Relaxed point defects in KBa7Sc4Nb4O24 (P-43m)

Each is one defect in a periodic cell, named by the atoms that it adds and removes. Nearby atoms may have rearranged, and its site needn't be the most stable one. Unless it was free, the lattice is the bulk crystal's, which may come from another functional.

One O vacancy (Ba14K2Nb8O47Sc8), relaxed in PBEsol:
79
Lattice="8.1834 8.1834 0 8.1834 0 8.1834 -16.3669 -16.3669 -16.3669" pbc="T T T"
Sc -14.331 -14.331 -14.528
Sc -10.226 -10.226 -14.333
O -12.269 -14.322 -14.225
O -6.122 -8.21 -14.189
Ba -8.191 -12.27 -12.286
Ba -12.209 -12.209 -12.298
Ba -8.252 -8.252 -12.297
O -10.235 -10.235 -12.235
O -6.128 -8.06 -10.486
O -4.226 -6.14 -10.412
O -8.242 -10.259 -10.261
Sc -6.138 -10.229 -10.253
Sc -10.22 -14.323 -10.249
Nb -10.215 -10.215 -10.217
O -2.06 -4.045 -10.237
Nb -6.158 -6.158 -10.04
Ba -8.196 -12.249 -8.219
O -6.149 -6.149 -8.214
O -2.078 -2.078 -8.249
O -6.109 -10.265 -8.137
Ba -4.025 -8.235 -8.139
O -2.08 -6.111 -8.139
Ba -4.045 -4.045 -8.146
K -0.047 -0.047 -8.148
Nb -6.153 -10.215 -6.154
O -4.143 -10.24 -6.154
O -4.046 -6.133 -6.169
Nb -2.029 -6.149 -6.153
O -2.047 -4.143 -6.157
Sc -2.035 -2.035 -6.157
O -6.108 -8.247 -6.12
O -2.081 -8.127 -6.134
O 0.058 -2.079 -6.131
Sc 2.044 2.044 -6.089
O -0.027 -6.122 -6.005
O 2.044 -4.086 -6.042
O -2.111 -6.133 -4.161
O 2.047 -2.023 -4.154
Ba -4.086 -8.191 -4.103
Ba -4.084 -4.084 -4.103
Ba -0.066 -4.022 -4.113
O -2.049 -2.049 -4.052
Ba -0.005 -0.005 -4.104
O 2.054 2.054 -4.055
O 0.124 -6.128 -2.303
O 2.044 -4.226 -2.229
O -2.075 -8.242 -2.077
Sc -2.045 -6.138 -2.07
O -2.042 -4.043 -2.054
O -0.057 -2.082 -2.075
O 4.139 -2.06 -2.054
Sc 2.043 -2.036 -2.065
O 2.074 0.059 -2.09
Nb 2.032 2.032 -2.087
O 4.038 2.05 -2.057
Nb -2.028 -2.028 -2.035
O 2.07 2.07 -0.081
O 6.107 6.107 -0.064
O 2.072 -2.08 0.044
K -0.014 -0.014 -0.033
Ba 4.118 -0.013 -0.036
O 6.102 2.074 0.046
Ba 4.105 4.105 -0.03
Ba 8.132 4.159 0.045
O 2.05 -4.046 2.015
Nb 2.034 -2.029 2.03
O 4.041 -2.047 2.026
Nb 6.151 2.03 2.029
O 6.127 4.041 2.03
O 8.24 6.103 2.05
O 6.104 0.058 2.052
O 8.12 2.076 2.064
O 6.16 2.047 4.03
O 10.234 6.072 4.023
Ba 4.162 -0.066 4.07
O 8.242 2.074 6.093
O 10.233 4.038 6.126
O 12.324 6.141 6.129
O 14.285 8.126 6.109
